Relaxed structures from a DFT study of interstitial H near the interface of amorphous Al2O3 on amorphous In3GaZn2O8

They can include metastable forms and reference structures, such as a clean host or a free molecule. Learned potentials proposed many of the starting structures, and made any amorphous part.

A periodic cell (Al52Ga10HIn30O158Zn20, charge +1), relaxed in r2SCAN:
271
Lattice="11 0 0 0 11 0 0 0 26.1985" pbc="T T T"
O 7.551 9.434 0.232
O 0.37 10.143 0.192
In 8.296 3.492 0.317
In 2.514 3.742 0.554
O 5.593 7.119 0.651
Zn 6.921 0.18 0.804
Zn 3.542 0.375 0.75
Ga 5.726 5.22 1.046
O 9.278 5.154 1.011
In 3.5 7.489 1.073
In 9.399 9.141 1.115
O 5.955 3.147 1.151
O 1.348 7.793 1.175
O 3.833 5.222 1.361
In 0.111 6.091 1.409
Zn 0.021 2.505 1.577
O 9.161 2.255 1.728
O 3.277 9.727 1.734
O 3.293 2.084 1.921
Zn 1.336 9.749 1.953
O 1.068 4.007 2.267
O 5.885 0.019 2.444
O 9.425 7.496 2.431
O 0.851 0.843 2.544
O 8.835 10.537 2.588
Zn 8.491 5.708 2.699
In 5.317 2.003 2.756
O 6.559 5.568 2.78
O 3.889 7.304 3.145
Zn 3.854 5.253 3.316
Ga 10.328 0.142 3.47
Ga 2.308 1.589 3.459
Zn 8.827 2.723 3.546
H 5.838 4.304 3.598
O 0.565 6.534 3.626
O 0.225 9.476 3.627
In 4.296 9.501 3.557
O 5.047 3.787 3.936
O 7.11 1.961 3.957
O 9.438 4.493 4.054
Ga 10.169 7.746 4.136
O 3.652 0.509 4.212
In 7.269 10.688 4.196
In 0.629 4.446 4.294
Zn 2.282 7.19 4.312
O 6.126 8.922 4.286
O 10.008 1.498 4.618
In 6.418 6.882 4.61
O 2.656 5.309 4.828
O 1.769 2.62 4.888
O 8.531 7.128 5.046
O 2.937 8.8 5.206
Zn 1.143 9.522 5.377
O 8.791 10.154 5.64
In 6.342 2.833 5.713
O 6.853 4.977 5.712
O 10.836 8.111 5.902
O 6.298 0.54 6.006
Zn 4.269 0.594 6.056
In 8.982 4.965 6.098
O 0.226 4.859 6.326
O 5.093 6.901 6.265
In 2.925 4.093 6.418
In 9.216 1.017 6.519
Zn 1.171 1.623 6.508
O 4.418 2.551 6.467
O 8.166 2.944 6.766
In 8.867 8.393 6.891
O 1.094 10.693 6.861
Zn 0.391 6.601 7.082
In 3.9 8.307 7.117
Zn 5.832 5.477 7.332
O 10.618 2.084 7.497
O 4.265 10.36 7.59
O 9.379 6.391 7.664
O 2.11 2.789 7.803
O 1.804 7.79 7.852
O 7.133 8.72 8.012
In 6.428 10.748 7.988
O 4.119 4.759 8.128
Ga 0.92 9.484 8.215
O 8.363 0.541 8.4
In 4.013 2.54 8.678
O 5.943 1.731 8.83
O 10.168 9.119 8.77
In 7.788 2.768 8.868
O 6.803 4.813 8.916
In 0.356 3.011 9.16
O 4.365 8.084 9.241
Zn 8.611 5.595 9.272
O 9.422 3.851 9.732
Zn 2.296 7.51 9.807
O 1.795 9.663 9.835
In 3.933 10.128 9.875
O 3.251 1.094 10.006
In 6.553 8.205 9.976
In 4.832 5.185 10.102
In 9.234 0.061 10.21
O 6.062 10.272 10.173
Ga 10.163 8.037 10.335
O 10.834 1.317 10.375
O 1.84 3.742 10.396
O 8.499 7.203 10.407
O 0.542 6.895 10.594
Zn 1.482 0.43 10.678
O 4.643 3.22 10.7
Zn 5.939 1.581 10.89
O 7.927 1.665 10.871
O 3.21 6.317 11.054
O 6.015 6.501 11.168
O 9.849 9.501 11.512
Ga 3.006 2.733 11.56
In 1.433 5.306 11.844
In 9.197 2.943 11.884
O 3.709 9.542 12.006
Zn 7.877 6.375 12.141
O 2.082 1.292 12.322
In 4.479 7.489 12.303
O 10.834 3.996 12.406
O 7.914 4.52 12.576
O 6.246 8.608 12.625
O 5.274 1.244 12.674
O 2.913 4.077 12.831
Zn 5.478 10.363 12.811
O 9.987 1.384 13.285
Ga 9.903 8.961 13.298
O 8.679 7.564 13.485
Ga 0.808 1.435 13.598
In 2.432 9.47 13.644
O 0.605 8.371 13.716
O 0.906 5.656 14.009
O 3.388 7.534 14.003
Al 10.938 4.223 14.133
Ga 5.862 2.065 14.186
O 5.66 3.908 14.24
Al 7.508 4.218 14.271
O 7.679 2.41 14.44
Zn 3.824 4.495 14.367
In 7.107 8.502 14.563
O 1.279 10.947 14.575
O 0.897 2.878 14.732
O 6.314 10.442 14.664
O 9.384 9.92 14.813
Al 0.731 7.085 14.937
O 9.411 4.508 14.975
In 9.114 1.075 15.209
O 7.254 5.709 15.339
O 3.035 9.389 15.716
O 10.184 7.248 15.842
O 5.217 1.575 15.909
O 4.024 5.768 15.901
Al 8.949 5.96 15.933
Al 3.617 7.64 15.852
O 5.596 7.685 15.93
O 1.895 6.888 16.217
Al 6.111 0.064 16.277
O 2.974 3.525 16.279
Al 9.739 8.952 16.3
Al 1.786 10.522 16.269
Al 5.747 5.852 16.382
Al 1.192 2.643 16.492
O 8.053 8.467 16.613
O 10.354 2.064 16.693
Al 2.348 5.194 16.688
O 7.792 0.398 16.786
O 2.016 1.141 16.883
Al 4.511 2.869 16.942
O 0.252 9.717 16.943
O 0.611 4.311 17.055
O 5.712 4.179 17.216
Al 9.75 3.572 17.429
O 5.469 9.854 17.391
O 8.86 5.15 17.507
Al 6.512 8.283 17.479
O 8.011 2.877 17.847
O 3.831 7.761 17.854
O 6.596 6.412 17.96
Al 7.241 4.456 18.11
O 2.557 10.258 18.221
Al 7.886 1.217 18.347
Al 4.06 9.414 18.344
O 4.174 2.024 18.436
O 2.518 5.311 18.442
Al 2.507 1.134 18.708
Al 0.801 9.62 18.68
O 1.395 2.576 18.823
Al 2.683 6.971 18.935
Al 1.085 4.378 19.085
O 6.443 0.603 19.186
O 10.154 3.498 19.226
O 1.296 8 19.167
O 6.802 8.563 19.239
O 10.124 9.097 19.298
O 9.295 0.886 19.378
O 0.007 5.748 19.495
O 0.754 0.21 19.575
Al 10.854 1.856 19.553
Al 7.188 6.833 19.679
Al 5.031 1.547 19.943
O 7.473 4.748 19.872
Al 10.638 7.445 19.931
Al 9.4 5.049 20.014
O 8.892 6.821 20.057
O 4.505 9.38 20.141
Al 6.356 10.005 20.297
Al 9.45 10.361 20.283
O 3.327 0.885 20.398
O 3.415 6.799 20.527
O 5.864 2.854 20.932
O 1.829 4.318 20.884
O 5.907 6.414 20.859
O 7.943 10.214 21.095
O 0.402 1.916 21.294
Al 6.09 4.664 21.288
Al 4.797 7.786 21.274
O 5.529 0.373 21.41
Al 0.917 0.202 21.472
Al 3.758 10.488 21.495
Al 2.931 5.509 21.615
O 0.128 7.434 21.645
O 2.045 9.838 21.566
O 9.747 4.682 21.729
O 10.38 10.414 21.762
O 6.142 8.781 21.967
Al 1.371 3.102 22.078
Al 6.412 1.715 22.247
O 4.347 4.589 22.19
Al 1.683 8.163 22.399
Al 0.139 5.769 22.556
O 3.616 8.287 22.577
O 8.106 2.152 22.68
Al 7.549 9.504 22.659
O 7.134 4.786 22.809
O 1.915 6.33 22.79
Al 8.694 3.882 22.901
O 2.769 2.4 22.961
O 0.683 4.075 23.312
O 3.937 10.896 23.33
O 0.979 0.43 23.459
Al 4.122 3.406 23.495
O 8.981 8.86 23.486
Al 10.446 9.991 23.455
O 7.016 10.977 23.64
O 5.562 2.37 23.677
Al 2.618 0.883 23.884
O 0.735 8.806 23.878
O 10.132 5.953 24.003
O 5.002 6.405 24.107
Al 8.333 1.221 24.222
Al 6.545 5.708 24.23
Al 4.116 7.865 24.197
Al 5.362 10.737 24.376
Al 9.291 7.375 24.481
O 9.78 0.293 24.577
O 9.259 3.51 24.553
O 7.576 7.047 24.834
O 5.361 9.036 24.832
Al 10.945 4.135 24.895
O 3.992 3.39 25.274
O 2.801 8.061 25.344
Al 0.464 0.727 25.35
O 2.294 0.8 25.573
Al 5.657 2.57 25.595
O 6.566 4.556 25.579
Al 1.007 8.461 25.643
O 7.427 1.738 25.653
O 5.151 0.733 25.839
O 0.343 2.479 25.816
Al 6.547 8.146 25.817
O 10.244 7.839 25.884
O 1.035 5.056 25.971

A periodic cell (Al52Ga10HIn30O158Zn20, charge -1), relaxed in r2SCAN:
271
Lattice="11 0 0 0 11 0 0 0 26.1985" pbc="T T T"
O 0.352 10.124 0.219
O 9.854 4.803 0.347
O 7.493 9.386 0.3
In 8.202 3.568 0.461
In 2.574 3.7 0.547
O 5.544 7.029 0.589
Zn 6.868 0.203 0.763
Zn 3.587 0.379 0.765
Ga 5.701 5.072 0.846
O 5.727 3.02 1.008
In 3.472 7.405 1.077
In 9.379 9.113 1.12
O 1.332 7.787 1.182
O 3.889 5.171 1.425
In 0.183 6.009 1.409
Zn 10.995 2.574 1.573
O 3.277 9.714 1.73
O 9.158 2.229 1.753
O 7.279 4.912 1.784
O 3.25 2.049 1.923
Zn 1.342 9.762 1.956
O 1.042 4.051 2.307
O 9.493 7.409 2.404
O 5.854 0.099 2.459
O 0.839 0.848 2.561
O 8.834 10.482 2.626
In 5.311 2.139 2.779
Zn 8.301 5.95 2.949
O 3.927 7.311 3.142
H 6.597 6.547 3.216
Zn 4.097 5.252 3.406
Ga 10.309 0.184 3.465
Ga 2.302 1.593 3.472
Zn 8.842 2.839 3.526
In 4.292 9.538 3.543
O 0.225 9.497 3.645
O 0.613 6.575 3.663
O 7.147 2.021 3.934
O 9.413 4.614 4.042
O 4.832 3.651 4.148
Ga 10.25 7.795 4.146
In 7.267 10.798 4.198
O 3.549 0.455 4.291
In 0.651 4.497 4.327
Zn 2.342 7.189 4.312
O 10.003 1.563 4.603
O 6.023 9.16 4.568
O 1.774 2.638 4.903
O 2.685 5.348 4.858
In 6.442 7.129 4.867
O 8.624 7.247 5.1
O 2.971 8.779 5.236
Zn 1.21 9.575 5.362
In 6.341 2.983 5.621
O 8.833 10.216 5.64
O 6.888 5.096 5.799
O 10.919 8.173 5.95
Zn 4.371 0.592 6.037
O 6.407 0.656 6.058
In 8.997 5.047 6.122
In 3.116 3.968 6.249
O 0.152 4.886 6.336
In 9.151 1.111 6.479
Zn 1.196 1.624 6.515
O 5.153 6.988 6.471
O 4.526 2.485 6.601
O 8.166 3.026 6.773
In 8.96 8.492 6.922
O 1.256 10.7 6.886
Zn 0.434 6.619 7.078
In 3.873 8.379 7.163
Zn 5.863 5.478 7.422
O 10.642 1.986 7.535
O 4.321 10.405 7.636
O 9.422 6.478 7.715
O 2.133 2.862 7.755
O 1.822 7.805 7.91
O 7.21 8.79 8.05
In 6.455 10.802 8.015
O 4.167 4.743 8.161
Ga 0.961 9.512 8.226
O 8.379 0.6 8.408
In 4.011 2.573 8.712
O 10.205 9.2 8.818
O 5.952 1.747 8.931
In 7.792 2.794 8.87
O 6.854 4.823 8.998
In 0.395 3.038 9.111
Zn 8.663 5.62 9.281
O 4.367 8.133 9.306
O 9.467 3.867 9.716
Zn 2.326 7.54 9.847
O 1.819 9.699 9.863
In 3.959 10.183 9.911
O 3.23 1.138 10.038
In 6.567 8.223 9.969
In 4.854 5.187 10.13
In 9.274 0.081 10.186
O 6.084 10.279 10.232
O 10.837 1.383 10.422
O 1.853 3.744 10.404
O 8.523 7.228 10.433
Ga 10.183 8.065 10.353
O 0.565 6.931 10.637
Zn 1.465 0.451 10.697
O 4.652 3.24 10.762
Zn 5.978 1.634 10.942
O 7.962 1.67 10.896
O 3.227 6.317 11.083
O 6.033 6.521 11.181
O 9.873 9.528 11.534
Ga 3.005 2.725 11.572
In 9.266 2.938 11.845
In 1.451 5.311 11.85
O 3.725 9.557 12.039
Zn 7.892 6.366 12.14
In 4.493 7.507 12.311
O 2.093 1.277 12.354
O 10.863 4.005 12.419
O 7.945 4.505 12.569
O 5.292 1.244 12.704
O 6.26 8.605 12.657
Zn 5.516 10.367 12.806
O 2.898 4.061 12.857
O 10.005 1.391 13.315
Ga 9.915 8.956 13.307
O 8.696 7.555 13.495
Ga 0.822 1.42 13.629
O 0.617 8.37 13.739
In 2.446 9.469 13.668
O 0.917 5.656 14.02
O 3.396 7.523 14.013
Al 10.963 4.214 14.145
Ga 5.872 2.056 14.221
O 5.672 3.901 14.236
Al 7.529 4.202 14.259
Zn 3.832 4.482 14.374
O 7.684 2.404 14.478
In 7.121 8.497 14.576
O 1.291 10.935 14.611
O 0.923 2.872 14.747
O 6.331 10.44 14.683
O 9.392 9.907 14.827
O 9.428 4.498 14.968
Al 0.739 7.078 14.953
In 9.12 1.063 15.223
O 7.265 5.691 15.33
O 3.037 9.364 15.737
O 5.223 1.554 15.936
O 4.026 5.743 15.909
Al 8.959 5.944 15.927
O 10.191 7.236 15.854
Al 3.62 7.613 15.863
O 5.601 7.655 15.926
O 1.9 6.865 16.23
Al 6.122 0.043 16.303
O 2.982 3.504 16.304
Al 9.743 8.94 16.314
Al 1.795 10.501 16.307
Al 5.755 5.822 16.373
Al 1.206 2.627 16.508
O 8.057 8.445 16.616
O 10.371 2.046 16.693
Al 2.343 5.17 16.711
O 7.811 0.369 16.796
O 2.023 1.126 16.909
Al 4.511 2.843 16.972
O 0.616 4.295 17.045
O 0.25 9.702 16.966
O 5.72 4.149 17.209
Al 9.766 3.554 17.425
O 5.461 9.815 17.384
O 8.866 5.126 17.493
Al 6.51 8.247 17.477
O 8.025 2.849 17.83
O 6.604 6.378 17.944
O 3.828 7.722 17.858
Al 7.253 4.425 18.095
O 2.552 10.229 18.221
Al 4.054 9.378 18.346
Al 7.889 1.196 18.358
O 4.173 2.006 18.464
O 2.514 5.283 18.466
Al 2.501 1.116 18.742
Al 0.803 9.609 18.711
O 1.401 2.572 18.845
Al 2.682 6.947 18.96
Al 1.077 4.364 19.128
O 6.438 0.562 19.153
O 10.161 3.485 19.216
O 1.298 7.981 19.17
O 6.799 8.521 19.224
O 10.129 9.087 19.322
O 9.3 0.874 19.383
O 10.992 5.747 19.445
O 0.759 0.211 19.585
Al 10.854 1.848 19.575
Al 7.179 6.793 19.68
O 7.487 4.712 19.848
Al 10.634 7.427 19.94
Al 5.038 1.495 19.966
Al 9.404 5.037 19.998
O 8.883 6.802 20.056
O 4.488 9.313 20.125
Al 6.34 9.946 20.29
Al 9.446 10.354 20.301
O 3.316 0.834 20.398
O 3.396 6.761 20.553
O 5.882 6.344 20.819
O 5.902 2.766 20.94
O 1.743 4.33 20.951
O 7.927 10.195 21.073
O 0.367 1.917 21.313
Al 6.089 4.58 21.262
Al 4.8 7.726 21.293
O 5.504 0.289 21.361
Al 0.906 0.203 21.511
O 2.001 9.806 21.539
Al 3.733 10.418 21.492
O 0.133 7.396 21.644
O 9.799 4.647 21.687
Al 2.911 5.482 21.652
O 10.36 10.414 21.783
O 6.17 8.714 21.925
O 4.333 4.524 22.138
Al 1.271 3.115 22.174
Al 6.471 1.544 22.292
Al 1.658 8.158 22.409
O 8.136 2.134 22.616
Al 0.142 5.739 22.6
O 3.61 8.317 22.559
O 7.169 4.783 22.732
Al 7.522 9.526 22.661
Al 8.721 3.872 22.844
O 1.921 6.336 22.828
O 2.717 2.37 22.927
O 3.909 10.871 23.302
O 0.979 0.419 23.443
Al 4.108 3.333 23.431
O 0.628 4.092 23.431
O 8.945 8.889 23.514
Al 10.418 10.02 23.491
O 6.92 10.991 23.529
O 5.536 2.298 23.611
Al 2.612 0.868 23.883
O 10.027 5.95 23.946
O 0.711 8.81 23.883
O 4.997 6.408 23.954
Al 6.524 5.676 24.144
Al 4.095 7.845 24.181
Al 8.594 1.59 24.303
Al 5.347 10.693 24.332
O 9.272 3.314 24.456
Al 9.244 7.377 24.477
O 9.812 0.344 24.614
O 7.539 7.001 24.835
O 5.36 8.994 24.804
Al 10.879 4.219 25.107
O 3.95 3.312 25.188
O 2.793 8.04 25.34
Al 0.492 0.721 25.411
O 6.463 4.414 25.37
Al 5.651 2.514 25.487
O 2.311 0.703 25.568
O 7.446 1.759 25.654
Al 0.994 8.442 25.65
O 5.157 0.669 25.788
Al 6.517 8.104 25.823
O 0.427 2.468 25.861
O 1.298 5.115 25.933
O 10.216 7.844 25.863

A periodic cell (Al52Ga10HIn30O158Zn20, charge -1), relaxed in r2SCAN:
271
Lattice="11 0 0 0 11 0 0 0 26.1985" pbc="T T T"
O 0.337 10.101 0.209
O 9.933 4.809 0.298
O 7.539 9.451 0.274
In 8.268 3.607 0.377
O 5.579 7.131 0.642
In 2.669 3.735 0.653
Zn 6.948 0.254 0.781
Zn 3.618 0.362 0.759
Ga 5.844 5.269 1.134
In 3.472 7.4 1.078
In 9.395 9.064 1.103
O 5.988 3.225 1.179
O 1.319 7.77 1.163
H 7.705 5.291 1.272
In 0.229 5.976 1.403
O 3.942 5.209 1.479
Zn 0.02 2.485 1.595
O 9.147 2.291 1.728
O 3.28 9.715 1.714
O 3.32 2.034 1.938
Zn 1.354 9.742 1.937
O 1.067 3.977 2.304
O 5.887 0.113 2.443
O 9.434 7.325 2.358
O 0.858 0.802 2.568
O 8.86 10.473 2.593
In 5.357 2.125 2.799
Zn 8.289 5.742 2.82
O 6.284 5.705 3.058
O 3.871 7.351 3.142
Ga 10.335 0.097 3.491
Ga 2.34 1.544 3.47
Zn 4.255 5.213 3.473
In 4.26 9.468 3.549
Zn 8.87 2.727 3.551
O 0.592 6.505 3.616
O 0.218 9.411 3.612
O 7.168 1.971 3.977
O 9.392 4.543 3.973
Ga 10.192 7.694 4.089
In 7.262 10.712 4.165
O 3.521 0.359 4.3
O 4.696 3.457 4.274
In 0.672 4.441 4.313
Zn 2.325 7.122 4.299
O 6.094 8.984 4.336
O 10.035 1.486 4.617
In 6.378 6.969 4.748
O 2.705 5.294 4.837
O 1.766 2.57 4.897
O 8.532 7.138 5.003
O 2.934 8.713 5.265
Zn 1.159 9.469 5.362
O 8.829 10.152 5.604
In 6.318 2.867 5.668
O 6.848 4.998 5.794
O 10.838 8.069 5.887
O 6.352 0.507 6.018
Zn 4.317 0.491 6.051
In 8.951 4.983 6.066
In 3.175 3.841 6.156
O 0.087 4.835 6.282
O 5.129 6.926 6.41
In 9.162 1.028 6.489
Zn 1.183 1.572 6.524
O 4.525 2.35 6.673
O 8.154 2.937 6.769
In 8.892 8.407 6.861
O 1.17 10.634 6.86
Zn 0.386 6.555 7.062
In 3.84 8.282 7.165
Zn 5.846 5.443 7.408
O 10.63 1.932 7.549
O 4.287 10.316 7.644
O 2.118 2.843 7.728
O 9.367 6.418 7.667
O 1.76 7.746 7.899
O 7.169 8.73 8.005
In 6.424 10.754 8.019
O 4.166 4.693 8.15
Ga 0.925 9.466 8.228
O 8.355 0.54 8.402
In 3.979 2.547 8.733
O 10.17 9.147 8.807
O 5.941 1.702 8.949
In 7.782 2.752 8.871
O 6.843 4.788 8.99
In 0.393 3.002 9.108
Zn 8.651 5.579 9.265
O 4.336 8.053 9.289
O 9.462 3.832 9.711
Zn 2.29 7.494 9.841
In 6.55 8.156 9.925
O 1.8 9.655 9.854
In 3.943 10.125 9.898
O 3.227 1.087 10.035
In 4.832 5.167 10.116
In 9.267 0.05 10.181
O 6.071 10.2 10.211
O 10.835 1.344 10.419
O 1.848 3.711 10.407
O 8.505 7.186 10.42
Ga 10.16 8.033 10.351
O 0.536 6.891 10.635
Zn 1.467 0.419 10.695
O 4.637 3.219 10.772
Zn 5.965 1.623 10.949
O 7.957 1.644 10.895
O 3.207 6.291 11.09
O 6.013 6.498 11.18
O 9.856 9.498 11.531
Ga 2.997 2.711 11.593
In 9.251 2.923 11.852
In 1.438 5.286 11.856
O 3.716 9.535 12.031
Zn 7.876 6.36 12.147
In 4.476 7.483 12.317
O 2.088 1.257 12.354
O 10.85 3.988 12.429
O 7.942 4.498 12.58
O 5.294 1.22 12.708
O 6.236 8.573 12.695
Zn 5.511 10.342 12.812
O 2.891 4.048 12.871
O 10.001 1.379 13.316
Ga 9.911 8.946 13.31
O 8.69 7.548 13.5
Ga 0.817 1.418 13.63
O 0.616 8.373 13.739
In 2.446 9.472 13.673
O 0.905 5.656 14.02
O 3.385 7.528 14.024
Ga 5.875 2.042 14.223
O 5.667 3.888 14.24
Al 10.954 4.213 14.156
Al 7.52 4.2 14.271
Zn 3.826 4.464 14.395
O 7.686 2.4 14.479
In 7.122 8.498 14.593
O 1.296 10.94 14.617
O 0.924 2.871 14.744
O 6.342 10.451 14.691
O 9.393 9.904 14.83
O 9.423 4.497 14.99
Al 0.743 7.08 14.952
In 9.123 1.062 15.229
O 7.259 5.694 15.338
O 3.046 9.379 15.744
O 5.227 1.561 15.945
O 4.027 5.756 15.917
Al 8.955 5.957 15.933
O 10.194 7.243 15.855
Al 3.621 7.625 15.873
O 5.6 7.67 15.944
O 1.901 6.877 16.234
Al 6.131 0.054 16.313
O 2.99 3.517 16.301
Al 9.752 8.946 16.323
Al 1.804 10.517 16.313
Al 5.753 5.838 16.389
Al 1.208 2.639 16.506
O 8.062 8.45 16.629
O 10.371 2.061 16.69
Al 2.344 5.183 16.719
O 7.818 0.381 16.81
O 2.024 1.143 16.917
Al 4.518 2.856 16.978
O 0.625 4.311 17.031
O 0.258 9.716 16.97
O 5.721 4.166 17.221
Al 9.769 3.575 17.415
O 5.469 9.832 17.398
O 8.868 5.149 17.506
Al 6.514 8.263 17.494
O 8.027 2.874 17.834
O 3.83 7.741 17.876
O 6.602 6.398 17.959
Al 7.252 4.447 18.112
O 2.561 10.254 18.232
Al 7.896 1.222 18.366
Al 4.06 9.399 18.359
O 4.175 2.026 18.472
O 2.521 5.301 18.475
Al 0.81 9.636 18.715
Al 2.505 1.14 18.755
O 1.412 2.599 18.855
Al 2.684 6.964 18.976
Al 1.088 4.385 19.145
O 6.441 0.602 19.164
O 10.172 3.507 19.201
O 1.304 8.008 19.174
O 6.8 8.545 19.242
O 10.133 9.115 19.317
O 9.309 0.902 19.389
O 0.005 5.772 19.438
O 0.77 0.24 19.59
Al 10.863 1.878 19.587
Al 7.184 6.814 19.695
O 7.486 4.749 19.863
Al 10.637 7.452 19.931
Al 5.041 1.54 19.983
Al 9.411 5.055 19.98
O 8.894 6.824 20.049
O 4.496 9.359 20.14
Al 6.344 9.99 20.296
Al 9.451 10.379 20.301
O 3.32 0.879 20.423
O 3.393 6.792 20.578
O 5.886 6.388 20.844
O 5.881 2.831 20.956
O 1.76 4.358 20.974
O 7.933 10.228 21.076
O 0.394 1.948 21.324
Al 6.098 4.633 21.308
Al 4.801 7.77 21.306
O 5.525 0.35 21.381
Al 0.921 0.234 21.518
O 2.021 9.843 21.55
Al 3.751 10.468 21.514
O 9.839 4.635 21.644
O 0.134 7.439 21.633
Al 2.91 5.518 21.692
O 10.374 10.444 21.777
O 6.156 8.773 21.95
Al 1.27 3.157 22.2
O 4.337 4.581 22.212
Al 6.481 1.643 22.303
Al 1.66 8.19 22.404
O 8.138 2.245 22.628
Al 0.103 5.777 22.578
O 3.608 8.351 22.574
Al 7.51 9.589 22.669
O 7.168 4.857 22.779
O 1.886 6.367 22.845
Al 8.778 4.033 22.926
O 2.712 2.446 23.013
O 3.935 10.936 23.323
O 0.994 0.451 23.45
Al 4.123 3.387 23.512
O 0.6 4.136 23.454
O 8.928 8.926 23.5
Al 10.402 10.028 23.476
O 6.958 0.071 23.552
O 5.556 2.358 23.658
O 9.802 5.953 23.767
Al 2.62 0.906 23.906
O 0.709 8.838 23.871
O 4.992 6.482 24.025
Al 6.51 5.732 24.203
Al 4.108 7.934 24.203
Al 8.58 1.601 24.269
Al 9.199 7.402 24.437
Al 5.375 10.82 24.37
O 9.306 3.31 24.497
O 9.807 0.352 24.592
O 5.354 9.105 24.835
O 7.514 7.073 24.87
Al 10.983 4.081 25.165
O 4.018 3.351 25.284
O 2.792 8.073 25.349
Al 0.495 0.682 25.391
O 6.506 4.485 25.446
O 2.318 0.678 25.582
Al 5.72 2.649 25.571
Al 0.99 8.442 25.632
O 7.465 1.806 25.661
O 10.225 7.811 25.805
Al 6.514 8.196 25.833
O 5.194 0.784 25.851
O 0.42 2.405 25.877
O 1.369 5.053 25.949
